Relaxed surfaces of MoTaCoFeSi2 (Pmn21)

Miller indices refer to the conventional cell with roughly a = 3.6 Å, b = 6.1 Å, c = 6.9 Å. A slab's termination, or an adsorbate's site, needn't be the most stable one. Unless it was free, the lattice is the bulk crystal's, which may come from another functional.

A (120) slab (16 Co, 16 Fe, 16 Mo, 32 Si and 16 Ta atoms), relaxed in RPBE:
96
Lattice="7.0314 0 0 0 19.124 0 0 0 23.4479" pbc="T T F"
Si 0.865 4.719 7.431
Si 2.673 9.428 7.433
Si 0.865 14.281 7.431
Si 2.673 18.99 7.433
Ta 2.186 2.454 7.913
Mo 1.309 7.166 7.939
Ta 2.186 12.016 7.913
Mo 1.309 16.728 7.939
Co 0.486 0.444 8.192
Fe 3.066 5.18 8.179
Co 0.486 10.006 8.192
Fe 3.066 14.742 8.179
Fe 6.683 2.899 8.296
Co 3.94 7.675 8.312
Fe 6.683 12.461 8.296
Co 3.94 17.237 8.312
Si 4.466 3.392 8.578
Si 4.466 12.954 8.578
Mo 4.781 0.851 8.735
Ta 5.744 5.648 8.744
Si 6.154 8.242 8.664
Mo 4.781 10.413 8.735
Ta 5.744 15.21 8.744
Si 6.154 17.804 8.664
Si 2.698 6.675 9.926
Si 2.698 16.237 9.926
Si 0.815 1.931 9.993
Si 0.815 11.493 9.993
Mo 1.198 4.554 10.056
Ta 2.251 9.276 10.068
Mo 1.198 14.116 10.056
Ta 2.251 18.838 10.068
Fe 3.056 2.451 10.354
Fe 3.056 12.013 10.354
Co 0.424 7.238 10.469
Co 0.424 16.8 10.469
Fe 6.552 0.142 10.614
Co 3.967 4.925 10.594
Fe 6.552 9.704 10.614
Co 3.967 14.487 10.594
Ta 5.702 2.982 10.948
Ta 5.702 12.544 10.948
Mo 4.794 7.767 10.956
Mo 4.794 17.329 10.956
Si 4.341 0.729 11.238
Si 4.341 10.291 11.238
Si 6.162 5.549 11.322
Si 6.162 15.111 11.322
Si 2.646 3.849 12.126
Si 2.646 13.411 12.126
Si 0.826 8.669 12.21
Si 0.826 18.231 12.21
Mo 1.279 1.631 12.492
Ta 2.186 6.416 12.5
Mo 1.279 11.193 12.492
Ta 2.186 15.978 12.5
Fe 3.036 9.256 12.834
Fe 3.036 18.818 12.834
Co 0.452 4.473 12.854
Co 0.452 14.035 12.854
Co 3.94 2.16 12.979
Co 3.94 11.722 12.979
Fe 6.572 6.947 13.094
Fe 6.572 16.509 13.094
Ta 5.766 0.122 13.38
Mo 4.713 4.844 13.391
Ta 5.766 9.684 13.38
Mo 4.713 14.406 13.391
Si 6.213 2.723 13.521
Si 4.33 7.467 13.455
Si 6.213 12.285 13.521
Si 4.33 17.029 13.455
Ta 2.228 3.75 14.704
Mo 1.265 8.547 14.712
Ta 2.228 13.312 14.704
Mo 1.265 18.109 14.712
Si 2.639 1.156 14.783
Si 2.639 10.718 14.783
Si 0.95 6.006 14.87
Si 0.95 15.568 14.87
Co 0.424 1.723 15.136
Co 0.424 11.285 15.136
Fe 3.168 6.499 15.152
Fe 3.168 16.061 15.152
Fe 6.582 4.218 15.269
Co 4.002 8.954 15.256
Fe 6.582 13.78 15.269
Co 4.002 18.516 15.256
Mo 4.825 2.232 15.509
Ta 5.702 6.944 15.535
Mo 4.825 11.794 15.509
Ta 5.702 16.506 15.535
Si 4.38 4.679 16.017
Si 6.189 9.532 16.015
Si 4.38 14.241 16.017
Si 6.189 19.094 16.015

A (120) slab with N added as an adsorbate (16 Co, 16 Fe, 16 Mo, 1 N, 32 Si and 16 Ta atoms), relaxed in RPBE with the first 56 atoms held:
97
Lattice="7.0314 0 0 0 19.124 0 0 0 23.4479" pbc="T T F"
Si 0.865 4.719 6.181
Si 2.673 9.428 6.183
Si 0.865 14.281 6.181
Si 2.673 18.99 6.183
Ta 2.186 2.454 6.663
Mo 1.309 7.166 6.689
Ta 2.186 12.016 6.663
Mo 1.309 16.728 6.689
Co 0.486 0.444 6.942
Fe 3.066 5.18 6.929
Co 0.486 10.006 6.942
Fe 3.066 14.742 6.929
Fe 6.683 2.899 7.046
Fe 6.683 12.461 7.046
Co 3.94 7.675 7.062
Co 3.94 17.237 7.062
Si 4.466 3.392 7.328
Si 4.466 12.954 7.328
Si 6.154 8.242 7.414
Si 6.154 17.804 7.414
Mo 4.781 0.851 7.485
Ta 5.744 5.648 7.494
Mo 4.781 10.413 7.485
Ta 5.744 15.21 7.494
Si 0.815 1.931 8.743
Si 2.698 6.675 8.676
Si 0.815 11.493 8.743
Si 2.698 16.237 8.676
Mo 1.198 4.554 8.806
Ta 2.251 9.276 8.818
Mo 1.198 14.116 8.806
Ta 2.251 18.838 8.818
Fe 3.056 2.451 9.104
Fe 3.056 12.013 9.104
Co 0.424 7.238 9.219
Co 0.424 16.8 9.219
Co 3.967 4.925 9.344
Co 3.967 14.487 9.344
Fe 6.552 0.142 9.364
Fe 6.552 9.704 9.364
Ta 5.702 2.982 9.698
Mo 4.794 7.767 9.706
Ta 5.702 12.544 9.698
Mo 4.794 17.329 9.706
Si 4.341 0.729 9.988
Si 4.341 10.291 9.988
Si 6.162 5.549 10.072
Si 6.162 15.111 10.072
Si 2.646 3.849 10.876
Si 2.646 13.411 10.876
Si 0.826 8.669 10.96
Si 0.826 18.231 10.96
Mo 1.279 1.631 11.242
Ta 2.186 6.416 11.25
Mo 1.279 11.193 11.242
Ta 2.186 15.978 11.25
Co 0.447 4.458 11.637
Fe 3.033 9.26 11.579
Co 0.45 14.033 11.606
Fe 3.049 18.796 11.565
Co 3.935 2.163 11.727
Co 3.937 11.72 11.728
Fe 6.58 6.95 11.833
Fe 6.574 16.505 11.839
Ta 5.759 0.11 12.128
Mo 4.713 4.872 12.124
Ta 5.764 9.687 12.128
Mo 4.715 14.398 12.142
Si 4.331 7.478 12.198
Si 4.336 17.013 12.207
Si 6.2 2.719 12.292
Si 6.211 12.283 12.271
Si 2.658 1.085 13.461
Mo 1.253 8.55 13.461
Si 2.641 10.711 13.538
Ta 2.223 13.301 13.453
Mo 1.243 18.094 13.472
Ta 2.312 3.718 13.553
Si 0.933 6.004 13.556
Si 0.951 15.558 13.613
Fe 3.15 6.481 13.858
Co 0.428 11.285 13.881
Fe 3.165 16.055 13.906
Co 0.44 1.695 13.969
Co 4.001 8.942 14.009
Fe 6.577 13.78 14.022
Co 4.009 18.487 14.013
Fe 6.67 4.156 14.13
Mo 4.754 2.221 14.235
Ta 5.729 6.98 14.267
Mo 4.821 11.793 14.26
Ta 5.702 16.48 14.29
Si 4.446 4.721 14.761
Si 6.184 9.548 14.767
Si 4.368 14.232 14.766
Si 6.175 19.058 14.764
N 0.879 3.201 14.897

A (120) slab with N added as an adsorbate (16 Co, 16 Fe, 16 Mo, 1 N, 32 Si and 16 Ta atoms), relaxed in RPBE with the first 56 atoms held:
97
Lattice="7.0314 0 0 0 19.124 0 0 0 23.4479" pbc="T T F"
Si 0.865 4.719 6.181
Si 2.673 9.428 6.183
Si 0.865 14.281 6.181
Si 2.673 18.99 6.183
Ta 2.186 2.454 6.663
Mo 1.309 7.166 6.689
Ta 2.186 12.016 6.663
Mo 1.309 16.728 6.689
Co 0.486 0.444 6.942
Fe 3.066 5.18 6.929
Co 0.486 10.006 6.942
Fe 3.066 14.742 6.929
Fe 6.683 2.899 7.046
Fe 6.683 12.461 7.046
Co 3.94 7.675 7.062
Co 3.94 17.237 7.062
Si 4.466 3.392 7.328
Si 4.466 12.954 7.328
Si 6.154 8.242 7.414
Si 6.154 17.804 7.414
Mo 4.781 0.851 7.485
Ta 5.744 5.648 7.494
Mo 4.781 10.413 7.485
Ta 5.744 15.21 7.494
Si 0.815 1.931 8.743
Si 2.698 6.675 8.676
Si 0.815 11.493 8.743
Si 2.698 16.237 8.676
Mo 1.198 4.554 8.806
Ta 2.251 9.276 8.818
Mo 1.198 14.116 8.806
Ta 2.251 18.838 8.818
Fe 3.056 2.451 9.104
Fe 3.056 12.013 9.104
Co 0.424 7.238 9.219
Co 0.424 16.8 9.219
Co 3.967 4.925 9.344
Co 3.967 14.487 9.344
Fe 6.552 0.142 9.364
Fe 6.552 9.704 9.364
Ta 5.702 2.982 9.698
Mo 4.794 7.767 9.706
Ta 5.702 12.544 9.698
Mo 4.794 17.329 9.706
Si 4.341 0.729 9.988
Si 4.341 10.291 9.988
Si 6.162 5.549 10.072
Si 6.162 15.111 10.072
Si 2.646 3.849 10.876
Si 2.646 13.411 10.876
Si 0.826 8.669 10.96
Si 0.826 18.231 10.96
Mo 1.279 1.631 11.242
Ta 2.186 6.416 11.25
Mo 1.279 11.193 11.242
Ta 2.186 15.978 11.25
Co 0.454 4.478 11.606
Fe 3.04 9.249 11.58
Co 0.443 14.02 11.61
Fe 3.05 18.794 11.577
Co 3.942 2.161 11.72
Co 3.94 11.718 11.728
Fe 6.575 6.942 11.844
Fe 6.579 16.533 11.852
Ta 5.751 0.133 12.117
Mo 4.715 4.844 12.135
Ta 5.765 9.675 12.131
Mo 4.72 14.403 12.143
Si 4.333 7.461 12.206
Si 4.321 17.024 12.234
Si 6.213 2.728 12.266
Si 6.21 12.267 12.273
Si 2.652 1.165 13.473
Ta 2.222 3.744 13.453
Mo 1.272 8.525 13.461
Si 2.643 10.691 13.524
Ta 2.257 13.273 13.464
Si 0.919 15.467 13.532
Si 0.947 5.992 13.62
Mo 1.255 18.057 13.617
Co 0.429 1.696 13.86
Fe 3.164 6.489 13.899
Co 0.43 11.256 13.886
Fe 6.58 4.202 14.025
Co 4.01 8.939 14.007
Fe 6.59 13.715 14.041
Fe 3.159 16.032 14.011
Co 3.913 18.472 14.12
Mo 4.826 2.226 14.25
Ta 5.701 6.923 14.287
Mo 4.835 11.744 14.268
Ta 5.752 16.457 14.272
Si 4.373 4.665 14.761
Si 6.202 9.504 14.771
Si 4.406 14.193 14.781
Si 6.142 19.093 14.765
N 2.594 17.454 14.899
